Relaxed structures: P63/mmc MoTe2(0001) on Amm2 La4O4Se3(110)

11 cells of MoTe2(0001) on 1 of La4O4Se3(110), with [5-4-10] along [1-10]; the film is strained by +4.9% and −0.9% in the plane and −1.2% along its normal. The learned potential PET-MAD placed the film on the substrate, for up to three pairs of terminations. DFT then relaxed up to 6 Å on each side of the interface, with the rest of the substrate held and the rest of the film rigid, and the same atoms of each slab alone.

The strained slab of P63/mmc MoTe2(0001) alone (44 Mo and 88 Te atoms), relaxed in r2SCAN+rVV10:
132
Lattice="9.4647 0 0 0 13.1573 0 0 0 38.4" pbc="T T F"
Te 4.969 0.197 6.991
Te 8.411 1.393 6.99
Te 2.388 2.588 6.99
Te 5.83 3.783 6.99
Te 9.271 4.98 6.989
Te 3.247 6.176 6.991
Te 6.689 7.373 6.991
Te 0.664 8.569 6.991
Te 4.107 9.765 6.992
Te 7.549 10.961 6.991
Te 1.527 12.158 6.991
Mo 2.94 0.587 8.759
Mo 6.382 1.782 8.759
Mo 0.359 2.979 8.758
Mo 3.801 4.174 8.759
Mo 7.242 5.371 8.76
Mo 1.218 6.567 8.759
Mo 4.659 7.763 8.76
Mo 8.101 8.959 8.761
Mo 2.079 10.156 8.759
Mo 5.521 11.352 8.76
Mo 8.962 12.548 8.759
Te 4.967 0.198 10.528
Te 8.409 1.393 10.528
Te 2.386 2.589 10.528
Te 5.828 3.784 10.529
Te 9.269 4.981 10.529
Te 3.245 6.177 10.529
Te 6.687 7.373 10.53
Te 0.664 8.569 10.528
Te 4.105 9.766 10.529
Te 7.547 10.962 10.53
Te 1.525 12.159 10.529
Te 2.9 0.551 13.911
Te 6.342 1.747 13.911
Te 0.319 2.944 13.911
Te 3.761 4.14 13.911
Te 7.202 5.336 13.911
Te 1.179 6.532 13.911
Te 4.621 7.728 13.911
Te 8.063 8.924 13.911
Te 2.04 10.12 13.911
Te 5.482 11.316 13.911
Te 8.923 12.513 13.911
Mo 4.928 0.161 15.685
Mo 8.37 1.357 15.685
Mo 2.347 2.553 15.685
Mo 5.789 3.749 15.685
Mo 9.23 4.945 15.685
Mo 3.207 6.141 15.685
Mo 6.649 7.337 15.685
Mo 0.626 8.534 15.685
Mo 4.068 9.73 15.685
Mo 7.51 10.926 15.685
Mo 1.487 12.122 15.685
Te 2.904 0.551 17.459
Te 6.346 1.747 17.459
Te 0.323 2.943 17.459
Te 3.765 4.139 17.459
Te 7.206 5.335 17.459
Te 1.183 6.531 17.459
Te 4.625 7.727 17.459
Te 8.067 8.924 17.459
Te 2.044 10.12 17.459
Te 5.486 11.316 17.459
Te 8.927 12.512 17.459
Te 4.938 0.171 20.939
Te 8.38 1.367 20.939
Te 2.357 2.563 20.939
Te 5.799 3.759 20.939
Te 9.241 4.955 20.939
Te 3.218 6.151 20.939
Te 6.659 7.347 20.939
Te 0.636 8.543 20.939
Te 4.078 9.74 20.939
Te 7.52 10.936 20.939
Te 1.497 12.132 20.939
Mo 2.913 0.56 22.713
Mo 6.354 1.757 22.713
Mo 0.332 2.953 22.713
Mo 3.773 4.149 22.713
Mo 7.215 5.345 22.713
Mo 1.192 6.541 22.713
Mo 4.634 7.737 22.713
Mo 8.075 8.933 22.713
Mo 2.052 10.13 22.713
Mo 5.494 11.326 22.713
Mo 8.936 12.522 22.713
Te 4.938 0.169 24.487
Te 8.38 1.365 24.487
Te 2.357 2.561 24.487
Te 5.799 3.757 24.487
Te 9.24 4.953 24.487
Te 3.217 6.149 24.487
Te 6.659 7.346 24.487
Te 0.636 8.542 24.487
Te 4.078 9.738 24.487
Te 7.52 10.934 24.487
Te 1.497 12.13 24.487
Te 2.869 0.521 27.874
Te 6.311 1.717 27.874
Te 0.288 2.913 27.874
Te 3.73 4.109 27.874
Te 7.171 5.306 27.874
Te 1.149 6.502 27.874
Te 4.59 7.698 27.874
Te 8.032 8.894 27.874
Te 2.009 10.09 27.874
Te 5.451 11.286 27.874
Te 8.892 12.482 27.874
Mo 4.897 0.135 29.642
Mo 8.339 1.331 29.642
Mo 2.316 2.527 29.642
Mo 5.757 3.723 29.642
Mo 9.199 4.919 29.642
Mo 3.176 6.115 29.642
Mo 6.618 7.312 29.642
Mo 0.595 8.508 29.642
Mo 4.037 9.704 29.642
Mo 7.478 10.9 29.642
Mo 1.455 12.096 29.642
Te 2.869 0.522 31.411
Te 6.31 1.719 31.411
Te 0.287 2.915 31.411
Te 3.729 4.111 31.411
Te 7.171 5.307 31.411
Te 1.148 6.503 31.411
Te 4.589 7.699 31.411
Te 8.031 8.895 31.411
Te 2.008 10.091 31.411
Te 5.45 11.287 31.411
Te 8.892 12.484 31.411
